Relaxed structures: Si0.46875Ge0.53125/Ge on Si0.25Ge0.75(110)

Each layer is strained to the substrate's lattice, and an alloy is one quasirandom cell.

Bulk Si0.46875Ge0.53125, strained in its (110) plane (17 Ge and 15 Si atoms), relaxed in r2SCAN+rVV10:
32
Lattice="7.9139 0 0 0 11.192 0 0 0 7.7985" pbc="T T T"
Ge 0.014 0.019 0.939
Ge 1.977 4.224 0.949
Si 3.944 5.623 0.944
Ge 3.944 0.019 1.001
Ge 5.935 4.258 0.975
Si 0.012 5.624 1
Ge 1.979 9.743 0.975
Ge 5.936 9.796 0.97
Ge 0.004 1.409 2.941
Si 3.952 1.409 2.942
Si 0.031 6.973 2.94
Ge 3.927 6.973 2.939
Ge 2.009 2.815 2.956
Ge 5.904 2.816 2.956
Si 1.95 8.365 2.954
Ge 5.967 8.368 2.954
Ge 3.946 11.151 4.847
Si 1.977 4.223 4.898
Si 5.935 4.253 4.875
Si 0.01 5.571 4.851
Si 3.946 5.57 4.907
Si 1.979 9.742 4.874
Si 5.936 9.791 4.878
Ge 0.012 11.151 4.909
Si 0.031 1.431 6.805
Ge 3.927 1.432 6.806
Si 1.95 2.817 6.793
Ge 5.967 2.816 6.793
Ge 0.026 6.98 6.81
Si 3.93 6.978 6.809
Si 2.007 8.365 6.794
Ge 5.904 8.367 6.793

A superlattice of the two layers (98 Ge and 30 Si atoms), relaxed in r2SCAN:
128
Lattice="7.9139 0 0 0 11.192 0 0 0 31.6483" pbc="T T T"
Ge 0.005 0.002 0.978
Ge 3.951 0.015 1.008
Ge 1.98 4.247 0.981
Ge 5.935 4.253 0.986
Si 0.005 5.623 1.013
Si 3.954 5.612 0.984
Ge 1.978 9.764 1.028
Ge 5.934 9.786 0.988
Si 3.954 1.412 2.945
Ge 0.002 1.415 2.958
Ge 2.009 2.815 2.97
Ge 5.904 2.816 2.97
Si 0.029 6.97 2.953
Ge 3.928 6.971 2.965
Si 1.951 8.357 2.979
Ge 5.966 8.358 2.971
Ge 3.945 11.149 4.85
Si 1.978 4.22 4.914
Si 5.935 4.255 4.887
Si 0.011 5.567 4.86
Si 3.945 5.566 4.925
Si 1.979 9.739 4.89
Si 5.936 9.79 4.887
Ge 0.013 11.148 4.922
Si 0.031 1.429 6.817
Ge 3.927 1.43 6.811
Si 1.949 2.814 6.805
Ge 5.968 2.814 6.802
Ge 0.027 6.979 6.814
Si 3.93 6.977 6.821
Si 2.008 8.364 6.807
Ge 5.903 8.365 6.802
Si 3.945 5.621 8.749
Ge 0.015 0.018 8.751
Ge 3.944 0.018 8.805
Ge 1.978 4.223 8.756
Ge 5.935 4.258 8.781
Si 0.012 5.622 8.798
Ge 1.979 9.741 8.783
Ge 5.936 9.793 8.78
Si 3.952 1.411 10.745
Si 0.032 6.967 10.736
Ge 3.926 6.969 10.742
Ge 0.005 1.411 10.753
Ge 2.01 2.816 10.766
Ge 5.904 2.818 10.765
Si 1.95 8.359 10.755
Ge 5.968 8.361 10.763
Si 0.011 5.567 12.642
Ge 3.946 11.146 12.644
Si 1.978 4.221 12.712
Si 5.935 4.256 12.686
Si 3.945 5.569 12.709
Si 1.979 9.741 12.666
Si 5.936 9.792 12.682
Ge 0.014 11.146 12.716
Si 0.029 1.422 14.616
Ge 3.928 1.425 14.603
Si 1.95 2.8 14.597
Ge 5.966 2.799 14.591
Ge 0.027 6.996 14.577
Si 3.93 6.993 14.591
Si 2.007 8.371 14.583
Ge 5.905 8.372 14.598
Ge 1.98 9.765 16.545
Ge 0.011 0.023 16.561
Ge 3.949 0.01 16.592
Ge 1.977 4.17 16.568
Ge 5.934 4.2 16.59
Ge 0.008 5.603 16.587
Ge 3.946 5.614 16.556
Ge 5.937 9.797 16.582
Ge 0.002 1.389 18.589
Ge 3.954 1.391 18.603
Ge 1.979 2.805 18.593
Ge 5.934 2.805 18.594
Ge 0.002 6.992 18.593
Ge 3.955 6.99 18.579
Ge 1.978 8.406 18.58
Ge 5.936 8.406 18.59
Ge 3.958 0.006 20.609
Ge 7.913 0.007 20.599
Ge 1.978 4.195 20.598
Ge 5.935 4.192 20.602
Ge 3.958 5.606 20.593
Ge 7.913 5.605 20.603
Ge 1.978 9.789 20.595
Ge 5.935 9.786 20.603
Ge 0 1.396 22.606
Ge 3.956 1.396 22.614
Ge 1.978 2.807 22.606
Ge 5.935 2.806 22.611
Ge 0 6.99 22.614
Ge 3.957 6.99 22.607
Ge 1.978 8.4 22.606
Ge 5.935 8.399 22.611
Ge 0 0.006 24.612
Ge 3.956 0.007 24.619
Ge 1.978 4.193 24.616
Ge 5.935 4.194 24.618
Ge 0 5.605 24.626
Ge 3.956 5.604 24.619
Ge 1.978 9.787 24.617
Ge 5.935 9.789 24.616
Ge 0 1.392 26.62
Ge 3.956 1.392 26.628
Ge 1.978 2.803 26.622
Ge 5.936 2.803 26.623
Ge -0.001 6.993 26.637
Ge 3.957 6.993 26.63
Ge 1.979 8.404 26.632
Ge 5.935 8.404 26.625
Ge 3.958 0.011 28.64
Ge 7.913 0.009 28.631
Ge 1.978 4.194 28.625
Ge 5.935 4.191 28.628
Ge 3.958 5.603 28.637
Ge 7.913 5.604 28.647
Ge 1.978 9.788 28.646
Ge 5.935 9.786 28.635
Ge 0.002 1.404 30.633
Ge 3.955 1.403 30.647
Ge 1.978 2.822 30.64
Ge 5.936 2.822 30.646
Ge 5.934 8.393 30.639
Ge 0 6.973 30.676
Ge 3.957 6.973 30.662
Ge 1.98 8.393 30.654
